Relaxed surfaces of CuBe2 (Fd-3m)

Miller indices refer to the conventional cell with roughly a = 5.9 Å. A slab's termination, or an adsorbate's site, needn't be the most stable one. Unless it was free, the lattice is the bulk crystal's, which may come from another functional.

A (111) slab (12 Be and 6 Cu atoms), relaxed in r2SCAN with the first 9 atoms held:
18
Lattice="4.2161 0 0 -2.108 3.6512 0 0 0 23.1763" pbc="T T F"
Be 0.036 1.238 5.861
Be 2.072 1.238 5.861
Be 1.054 3.001 5.861
Cu -1.054 3.043 7.061
Be 3.162 0.609 7.515
Cu 1.054 1.826 8.007
Be 0 0 9.262
Be 2.108 0 9.262
Be -1.054 1.826 9.262
Cu 1.054 1.826 10.553
Be -1.054 3.043 10.993
Cu 3.162 0.609 11.382
Be 1.054 0.616 12.708
Be 0.006 2.431 12.708
Be 2.102 2.431 12.708
Cu 3.162 0.609 13.942
Be 1.054 1.826 14.509
Cu -1.054 3.043 14.637

A (111) slab (12 Be and 6 Cu atoms), relaxed in r2SCAN with the first 9 atoms held:
18
Lattice="4.2161 0 0 -2.108 3.6512 0 0 0 23.1763" pbc="T T F"
Cu -1.054 3.043 6.035
Be 1.054 1.826 6.162
Cu 3.162 0.609 6.721
Be 1.054 0.615 7.965
Be 0.006 2.431 7.965
Be 2.102 2.431 7.965
Cu 3.162 0.609 9.262
Be -1.054 3.043 9.693
Cu 1.054 1.826 10.123
Be 0 0 11.414
Be 2.108 0 11.414
Be -1.054 1.826 11.414
Cu 1.054 1.826 12.669
Be 3.162 0.609 13.162
Cu -1.054 3.043 13.615
Be 0.036 1.238 14.815
Be 2.072 1.238 14.815
Be 1.054 3.001 14.815

A (111) slab with Cl added as an adsorbate (36 Be, 1 Cl and 18 Cu atoms), relaxed in r2SCAN with the first 27 atoms held:
55
Lattice="0 7.3024 0 -6.3241 3.6512 0 0 0 23.1763" pbc="T T F"
Cu -5.27 3.043 6.035
Cu -1.054 3.043 6.035
Cu -3.162 6.694 6.035
Be -3.162 1.826 6.162
Be -5.27 5.477 6.162
Be -1.054 5.477 6.162
Cu -1.054 0.609 6.721
Cu -3.162 4.26 6.721
Cu -5.27 7.911 6.721
Be -4.21 2.431 7.965
Be -2.114 2.431 7.965
Be -5.27 4.267 7.965
Be -1.054 4.267 7.965
Be -6.318 6.082 7.965
Be -4.222 6.082 7.965
Be -2.102 6.082 7.965
Be -0.006 6.082 7.965
Be -3.162 7.918 7.965
Cu -1.054 0.609 9.262
Cu -3.162 4.26 9.262
Cu -5.27 7.911 9.262
Be -5.27 3.043 9.693
Be -1.054 3.043 9.693
Be -3.162 6.694 9.693
Cu -3.162 1.826 10.123
Cu -5.27 5.477 10.123
Cu -1.054 5.477 10.123
Be -0.006 0.011 11.41
Be -1.057 1.824 11.412
Be -4.214 3.65 11.412
Be -2.099 3.657 11.413
Be -3.169 5.466 11.41
Be -6.312 7.302 11.41
Be -4.216 7.305 11.412
Be -2.107 7.292 11.413
Be -5.28 9.133 11.413
Cu -5.27 5.477 12.64
Cu -3.162 1.826 12.696
Cu -1.054 5.477 12.761
Be -3.139 4.214 13.197
Be -1.105 7.914 13.197
Be -5.242 7.954 13.197
Cu -0.98 3.044 13.452
Cu -5.308 3.106 13.452
Cu -3.198 6.629 13.452
Be -6.188 4.719 14.823
Be -4.155 5.061 14.823
Be -5.468 6.651 14.823
Be -1.954 1.724 14.939
Be -3.678 2.923 14.939
Be -3.855 8.132 14.939
Be -1.97 4.341 14.952
Be -1.58 6.838 14.952
Be -5.936 8.903 14.952
Cl -1.054 5.477 16.456

A (111) slab with Cl added as an adsorbate (36 Be, 1 Cl and 18 Cu atoms), relaxed in r2SCAN with the first 27 atoms held:
55
Lattice="0 7.3024 0 -6.3241 3.6512 0 0 0 23.1763" pbc="T T F"
Cu -5.27 3.043 6.035
Cu -1.054 3.043 6.035
Cu -3.162 6.694 6.035
Be -3.162 1.826 6.162
Be -5.27 5.477 6.162
Be -1.054 5.477 6.162
Cu -1.054 0.609 6.721
Cu -3.162 4.26 6.721
Cu -5.27 7.911 6.721
Be -4.21 2.431 7.965
Be -2.114 2.431 7.965
Be -5.27 4.267 7.965
Be -1.054 4.267 7.965
Be -6.318 6.082 7.965
Be -4.222 6.082 7.965
Be -2.102 6.082 7.965
Be -0.006 6.082 7.965
Be -3.162 7.918 7.965
Cu -1.054 0.609 9.262
Cu -3.162 4.26 9.262
Cu -5.27 7.911 9.262
Be -5.27 3.043 9.693
Be -1.054 3.043 9.693
Be -3.162 6.694 9.693
Cu -3.162 1.826 10.123
Cu -5.27 5.477 10.123
Cu -1.054 5.477 10.123
Be -0.006 0.003 11.437
Be -1.054 1.819 11.437
Be -2.111 3.642 11.409
Be -4.223 3.658 11.409
Be -3.152 5.479 11.409
Be -6.321 7.293 11.409
Be -4.209 7.31 11.409
Be -2.102 7.306 11.437
Be -5.28 9.13 11.409
Cu -3.189 1.841 12.662
Cu -1.054 5.445 12.662
Cu -5.243 5.493 12.662
Be -3.162 4.26 13.127
Be -5.27 7.911 13.127
Be -1.054 0.609 13.228
Cu -1.054 3.01 13.637
Cu -5.299 3.059 13.637
Cu -3.133 6.71 13.637
Be -3.199 3.015 14.772
Be -4.221 4.914 14.772
Be -2.066 4.85 14.772
Be -0.042 4.85 14.772
Be -5.234 6.667 14.772
Be -4.211 8.565 14.772
Be -2.159 1.247 14.961
Be -6.273 4.898 14.961
Be -1.054 6.635 14.961
Cl -1.054 0.609 16.642

A (111) slab with Cl added as an adsorbate (36 Be, 1 Cl and 18 Cu atoms), relaxed in r2SCAN with the first 27 atoms held:
55
Lattice="0 7.3024 0 -6.3241 3.6512 0 0 0 23.1763" pbc="T T F"
Be -2.144 1.238 5.861
Be -3.162 3.001 5.861
Be -6.288 4.889 5.861
Be -4.252 4.889 5.861
Be -2.072 4.889 5.861
Be -0.036 4.889 5.861
Be -5.27 6.652 5.861
Be -1.054 6.652 5.861
Be -4.18 8.541 5.861
Cu -5.27 3.043 7.061
Cu -1.054 3.043 7.061
Cu -3.162 6.694 7.061
Be -1.054 0.609 7.515
Be -3.162 4.26 7.515
Be -5.27 7.911 7.515
Cu -3.162 1.826 8.007
Cu -5.27 5.477 8.007
Cu -1.054 5.477 8.007
Be 0 0 9.262
Be -1.054 1.826 9.262
Be -4.216 3.651 9.262
Be -2.108 3.651 9.262
Be 0 3.651 9.262
Be -3.162 5.477 9.262
Be -4.216 7.302 9.262
Be -2.108 7.302 9.262
Be -5.27 9.128 9.262
Cu -5.267 5.479 10.575
Cu -1.057 5.477 10.553
Cu -3.163 9.125 10.553
Be -1.055 3.037 10.996
Be -3.166 6.691 10.995
Be -5.275 10.347 10.996
Cu -1.049 0.611 11.355
Cu -3.158 4.251 11.389
Cu -5.275 7.918 11.389
Be -2.105 2.429 12.727
Be -4.207 2.462 12.714
Be -5.277 4.274 12.719
Be -1.026 4.254 12.714
Be -6.315 6.073 12.719
Be -4.223 6.081 12.731
Be -2.103 6.062 12.693
Be -0.003 6.091 12.727
Be -3.179 7.927 12.693
Cu -3.14 4.257 13.936
Cu -5.262 7.931 13.936
Cu -1.093 7.889 13.87
Be -1.076 5.463 14.502
Be -3.185 9.115 14.502
Be -5.177 5.531 14.609
Cu -3.126 6.714 14.619
Cu -1.066 3.052 14.676
Cu -5.268 10.33 14.676
Cl -5.973 5.071 16.35

A (111) slab with OH added as an adsorbate (36 Be, 18 Cu, 1 H and 1 O atoms), relaxed in r2SCAN with the first 27 atoms held:
56
Lattice="0 7.3024 0 -6.3241 3.6512 0 0 0 23.1763" pbc="T T F"
Cu -5.27 3.043 6.035
Cu -1.054 3.043 6.035
Cu -3.162 6.694 6.035
Be -3.162 1.826 6.162
Be -5.27 5.477 6.162
Be -1.054 5.477 6.162
Cu -1.054 0.609 6.721
Cu -3.162 4.26 6.721
Cu -5.27 7.911 6.721
Be -4.21 2.431 7.965
Be -2.114 2.431 7.965
Be -5.27 4.267 7.965
Be -1.054 4.267 7.965
Be -6.318 6.082 7.965
Be -4.222 6.082 7.965
Be -2.102 6.082 7.965
Be -0.006 6.082 7.965
Be -3.162 7.918 7.965
Cu -1.054 0.609 9.262
Cu -3.162 4.26 9.262
Cu -5.27 7.911 9.262
Be -5.27 3.043 9.693
Be -1.054 3.043 9.693
Be -3.162 6.694 9.693
Cu -3.162 1.826 10.123
Cu -5.27 5.477 10.123
Cu -1.054 5.477 10.123
Be -1.047 1.816 11.41
Be -2.107 3.642 11.413
Be -4.212 3.662 11.41
Be -3.16 5.473 11.413
Be -6.322 7.306 11.413
Be -4.228 7.3 11.41
Be -2.117 7.306 11.413
Be -0.004 7.302 11.413
Be -5.263 9.133 11.413
Cu -5.27 5.476 12.646
Cu -3.162 1.825 12.722
Cu -1.054 5.476 12.713
Be -3.116 4.25 13.195
Be -1.085 7.875 13.195
Be -5.285 7.956 13.195
Cu -1.02 2.984 13.468
Cu -5.237 3.101 13.467
Cu -3.23 6.693 13.467
Be -0.053 1.393 14.824
Be -4.343 4.733 14.824
Be -5.09 6.651 14.824
Be -2.256 8.046 14.95
Be -2.678 3.151 14.951
Be -0.331 4.503 14.952
Be -2.259 5.336 14.951
Be -0.573 6.589 14.951
Be -4.553 8.885 14.951
O -3.162 9.127 15.858
H -3.162 9.127 16.82

A (111) slab with OH added as an adsorbate (36 Be, 18 Cu, 1 H and 1 O atoms), relaxed in r2SCAN with the first 27 atoms held:
56
Lattice="0 7.3024 0 -6.3241 3.6512 0 0 0 23.1763" pbc="T T F"
Cu -5.27 3.043 6.035
Cu -1.054 3.043 6.035
Cu -3.162 6.694 6.035
Be -3.162 1.826 6.162
Be -5.27 5.477 6.162
Be -1.054 5.477 6.162
Cu -1.054 0.609 6.721
Cu -3.162 4.26 6.721
Cu -5.27 7.911 6.721
Be -4.21 2.431 7.965
Be -2.114 2.431 7.965
Be -5.27 4.267 7.965
Be -1.054 4.267 7.965
Be -6.318 6.082 7.965
Be -4.222 6.082 7.965
Be -2.102 6.082 7.965
Be -0.006 6.082 7.965
Be -3.162 7.918 7.965
Cu -1.054 0.609 9.262
Cu -3.162 4.26 9.262
Cu -5.27 7.911 9.262
Be -5.27 3.043 9.693
Be -1.054 3.043 9.693
Be -3.162 6.694 9.693
Cu -3.162 1.826 10.123
Cu -5.27 5.477 10.123
Cu -1.054 5.477 10.123
Be -1.062 1.827 11.412
Be -6.319 3.657 11.411
Be -4.21 3.655 11.425
Be -2.114 3.655 11.425
Be -0.005 3.657 11.411
Be -3.162 5.47 11.425
Be -4.219 7.295 11.411
Be -2.105 7.295 11.411
Be -5.262 9.129 11.411
Cu -5.295 5.491 12.671
Cu -1.029 5.491 12.671
Cu -3.162 9.1 12.671
Be -1.054 0.608 13.14
Be -5.27 7.911 13.14
Be -3.162 4.26 13.185
Cu -5.244 3.058 13.628
Cu -1.08 3.058 13.628
Cu -3.162 6.664 13.628
Be 0 1.266 14.801
Be -0.001 4.917 14.799
Be -5.313 6.669 14.801
Be -1.012 6.67 14.801
Be -4.174 8.495 14.801
Be -2.151 8.495 14.799
Be -3.163 2.982 14.967
Be -4.269 4.899 14.967
Be -2.056 4.899 14.967
O -3.163 4.26 16.025
H -3.163 4.26 16.987

A (111) slab (36 Be and 18 Cu atoms), relaxed in r2SCAN with the first 27 atoms held:
54
Lattice="0 7.3024 0 -6.3241 3.6512 0 0 0 23.1763" pbc="T T F"
Cu -5.27 3.043 6.035
Cu -1.054 3.043 6.035
Cu -3.162 6.694 6.035
Be -3.162 1.826 6.162
Be -5.27 5.477 6.162
Be -1.054 5.477 6.162
Cu -1.054 0.609 6.721
Cu -3.162 4.26 6.721
Cu -5.27 7.911 6.721
Be -4.21 2.431 7.965
Be -2.114 2.431 7.965
Be -5.27 4.267 7.965
Be -1.054 4.267 7.965
Be -6.318 6.082 7.965
Be -4.222 6.082 7.965
Be -2.102 6.082 7.965
Be -0.006 6.082 7.965
Be -3.162 7.918 7.965
Cu -1.054 0.609 9.262
Cu -3.162 4.26 9.262
Cu -5.27 7.911 9.262
Be -5.27 3.043 9.693
Be -1.054 3.043 9.693
Be -3.162 6.694 9.693
Cu -3.162 1.826 10.123
Cu -5.27 5.477 10.123
Cu -1.054 5.477 10.123
Be -1.057 1.825 11.414
Be -4.214 3.649 11.414
Be -6.323 3.654 11.413
Be -2.107 3.654 11.414
Be -3.165 5.476 11.414
Be -6.322 7.3 11.414
Be -4.215 7.305 11.414
Be -2.106 7.3 11.414
Be -5.273 9.127 11.413
Cu -3.162 1.825 12.666
Cu -5.27 5.476 12.666
Cu -1.054 5.476 12.665
Be -1.054 0.608 13.159
Be -3.162 4.259 13.159
Be -5.27 7.911 13.159
Cu -5.27 3.042 13.621
Cu -1.054 3.042 13.622
Cu -3.162 6.694 13.622
Be -3.156 3 14.813
Be -6.29 4.894 14.812
Be -4.256 4.883 14.812
Be -2.075 4.894 14.812
Be -0.04 4.883 14.813
Be -5.264 6.651 14.812
Be -1.047 6.65 14.812
Be -4.184 8.547 14.813
Be -2.148 8.535 14.812
